Relaxed structures: Pnma YCuS2(100) on F-43m TiPtSn(100)

3 cells of YCuS2(100) on 4 of TiPtSn(100), with [001] along [001]; the film is strained by +4.8% and −0.8% in the plane and −1.6% along its normal. The learned potential PET-MAD placed the film on the substrate, for up to three pairs of terminations. DFT then relaxed up to 6 Å on each side of the interface, with the rest of the substrate held and the rest of the film rigid, and the same atoms of each slab alone.

The interface (18 Cu, 32 Pt, 36 S, 32 Sn, 32 Ti and 18 Y atoms), relaxed in r2SCAN+rVV10:
168
Lattice="4.3688 4.3688 0 -8.7377 8.7377 0 0 0 57.6" pbc="T T F"
Pt -0.005 6.55 7.034
Pt -4.374 10.918 7.034
Sn -0.004 0.301 7.998
Sn -0.006 4.059 7.997
Sn -4.373 4.67 7.998
Sn -4.375 8.428 7.997
Ti -2.089 6.554 8.328
Ti 2.078 6.552 8.33
Ti -6.458 10.923 8.328
Ti -2.291 10.921 8.33
Pt -2.188 4.367 9.727
Pt 2.181 4.365 9.725
Pt -6.557 8.736 9.727
Pt -2.188 8.734 9.725
Ti 0 0.002 11.236
Ti -4.369 4.371 11.236
Ti 0 4.369 11.234
Ti -4.369 8.737 11.234
Sn -2.183 2.182 11.297
Sn -6.552 6.551 11.297
Sn -2.184 6.551 11.297
Sn -6.553 10.92 11.297
Pt 0 2.184 12.808
Pt -4.369 6.553 12.808
Pt 0 6.553 12.808
Pt -4.369 10.922 12.808
Sn 0 0 14.352
Ti -2.184 2.184 14.352
Ti 2.184 2.184 14.352
Sn -4.369 4.369 14.352
Sn 0 4.369 14.352
Ti -6.553 6.553 14.352
Ti -2.184 6.553 14.352
Sn -4.369 8.738 14.352
Pt -2.184 4.369 15.897
Pt 2.184 4.369 15.897
Pt -6.553 8.738 15.897
Pt -2.184 8.738 15.897
Ti 0 0 17.442
Sn -2.184 2.184 17.442
Sn 2.184 2.184 17.442
Ti -4.369 4.369 17.442
Ti 0 4.369 17.442
Sn -6.553 6.553 17.442
Sn -2.184 6.553 17.442
Ti -4.369 8.738 17.442
Pt 0 2.184 18.986
Pt -4.369 6.553 18.986
Pt 0 6.553 18.986
Pt -4.369 10.922 18.986
Sn 0 0 20.531
Ti -2.184 2.184 20.531
Ti 2.184 2.184 20.531
Sn -4.369 4.369 20.531
Sn 0 4.369 20.531
Ti -6.553 6.553 20.531
Ti -2.184 6.553 20.531
Sn -4.369 8.738 20.531
Pt -2.184 4.369 22.075
Pt 2.184 4.369 22.075
Pt -6.553 8.738 22.075
Pt -2.184 8.738 22.075
Ti 0 0 23.62
Sn -2.184 2.184 23.62
Sn 2.184 2.184 23.62
Ti -4.369 4.369 23.62
Ti 0 4.369 23.62
Sn -6.553 6.553 23.62
Sn -2.184 6.553 23.62
Ti -4.369 8.738 23.62
Pt 0 2.184 25.165
Pt -4.369 6.553 25.165
Pt 0 6.553 25.165
Pt -4.369 10.922 25.165
Ti -2.166 2.186 26.674
Ti 2.191 2.199 26.734
Sn 0.048 4.37 26.652
Ti -2.181 6.542 26.709
Sn -8.686 8.74 26.706
Sn -0.016 8.737 26.686
Ti -2.21 10.903 26.721
Sn -4.387 8.729 26.768
Pt -2.153 4.326 28.135
Pt 2.239 4.417 28.202
Pt -2.173 8.71 28.287
Pt -6.583 8.754 28.324
Ti 0.042 4.389 29.63
Sn -6.356 6.561 29.741
Ti 0.098 8.594 29.733
Sn -2.235 2.24 29.849
Sn -1.881 6.434 29.83
Sn -6.408 10.978 29.829
Ti -0.099 0.254 29.864
Ti -4.242 8.707 29.987
Pt -4.135 6.52 31.082
Pt 0.091 2.609 31.354
S -3.413 10.288 31.849
S 3.405 4.74 32.132
S -0.166 8.274 32.091
Y 0.622 5.663 32.654
Cu -5.894 7.201 32.679
Y -5.803 11.013 32.912
Y -2.678 8.038 33.104
Cu -4.178 5.456 33.647
S 0.546 3.136 33.874
S -1.918 5.682 34.108
Cu -0.716 1.254 34.336
S -5.402 8.686 34.281
S 1.518 6.416 35.123
S -4.597 12.205 35.168
Cu -1.306 3.761 35.297
S -1.551 9.331 35.259
Cu -4.896 6.916 35.617
Cu -7.18 9.029 35.665
Y 1.764 3.983 36.429
Y -1.05 6.849 36.431
Y -4.04 9.809 36.46
S -0.7 4.391 37.395
S -3.612 7.304 37.395
S -6.525 10.216 37.395
S 2.94 5.12 38.608
S 0.028 8.032 38.608
S -2.885 10.945 38.608
Y -1.86 3.229 39.525
Y -4.773 6.142 39.525
Y -7.685 9.054 39.525
Cu 2.284 4.473 40.694
Cu -0.628 7.386 40.694
Cu -3.541 10.299 40.694
S 0.645 2.838 40.792
S -2.267 5.75 40.792
S -5.18 8.663 40.792
S 1.396 6.493 41.804
S -1.517 9.406 41.804
S -4.429 12.318 41.804
Cu -0.245 4.86 41.903
Cu -3.158 7.772 41.903
Cu -6.07 10.685 41.903
Y -0.466 1.734 43.07
Y -3.378 4.647 43.07
Y -6.291 7.56 43.07
S -0.898 4.21 43.992
S -3.81 7.123 43.992
S -6.723 10.035 43.992
S 2.744 4.938 45.2
S -0.169 7.851 45.2
S -3.082 10.763 45.2
Y 0.274 5.381 46.112
Y -2.639 8.294 46.112
Y -5.551 11.206 46.112
Cu -0.998 1.197 47.312
S 0.642 2.834 47.327
Cu -3.91 4.11 47.312
S -2.27 5.747 47.327
Cu -6.823 7.022 47.312
S -5.183 8.66 47.327
S 1.358 6.464 48.41
S -1.554 9.377 48.41
S -4.467 12.29 48.41
Cu -1.363 3.737 48.521
Cu -4.276 6.65 48.521
Cu -7.188 9.562 48.521
Y 1.628 3.817 49.571
Y -1.285 6.73 49.571
Y -4.197 9.643 49.571
S -0.719 4.38 50.592
S -3.631 7.293 50.592
S -6.544 10.205 50.592

The strained slab of Pnma YCuS2(100) alone (18 Cu, 36 S and 18 Y atoms), relaxed in r2SCAN+rVV10:
72
Lattice="4.3688 4.3688 0 -8.7377 8.7377 0 0 0 32" pbc="T T F"
S 2.911 4.877 6.704
S 0.003 7.795 6.704
S -2.913 10.709 6.707
Y 0.555 5.442 7.729
Y -2.351 8.359 7.734
Y -5.273 11.264 7.731
Cu -0.482 1.015 8.669
Cu -3.402 3.931 8.673
Cu -6.31 6.842 8.671
S 0.787 2.879 8.829
S -2.115 5.78 8.836
S -5.031 8.7 8.835
S 1.436 6.45 10.022
S -1.486 9.361 10.026
S -4.402 12.276 10.024
Cu -1.035 3.285 10.144
Cu -3.914 6.093 10.2
Cu -6.83 9.011 10.194
Y 1.83 3.894 11.194
Y -1.073 6.805 11.198
Y -3.991 9.724 11.196
S -0.642 4.316 12.121
S -3.555 7.228 12.121
S -6.467 10.141 12.121
S 2.998 5.044 13.334
S 0.085 7.957 13.334
S -2.827 10.869 13.334
Y -1.803 3.154 14.251
Y -4.715 6.066 14.251
Y -7.628 8.979 14.251
Cu 2.342 4.398 15.42
Cu -0.571 7.31 15.42
Cu -3.483 10.223 15.42
S 0.703 2.762 15.518
S -2.209 5.675 15.518
S -5.122 8.588 15.518
S 1.454 6.418 16.53
S -1.459 9.33 16.53
S -4.372 12.243 16.53
Cu -0.187 4.784 16.63
Cu -3.1 7.697 16.63
Cu -6.013 10.609 16.63
Y -0.408 1.659 17.796
Y -3.32 4.572 17.796
Y -6.233 7.484 17.796
S -0.84 4.135 18.718
S -3.753 7.047 18.718
S -6.665 9.96 18.718
S 2.801 4.863 19.927
S -0.111 7.775 19.927
S -3.024 10.688 19.927
Y 0.331 5.306 20.838
Y -2.581 8.218 20.838
Y -5.494 11.131 20.838
Cu -0.94 1.121 22.038
Cu -3.853 4.034 22.038
Cu -6.765 6.947 22.038
S 0.7 2.759 22.053
S -2.213 5.671 22.053
S -5.125 8.584 22.053
S 1.416 6.389 23.137
S -1.497 9.301 23.137
S -4.409 12.214 23.137
Cu -1.305 3.662 23.247
Cu -4.218 6.574 23.247
Cu -7.13 9.487 23.247
Y 1.685 3.742 24.297
Y -1.227 6.654 24.297
Y -4.14 9.567 24.297
S -0.661 4.305 25.318
S -3.574 7.217 25.318
S -6.486 10.13 25.318
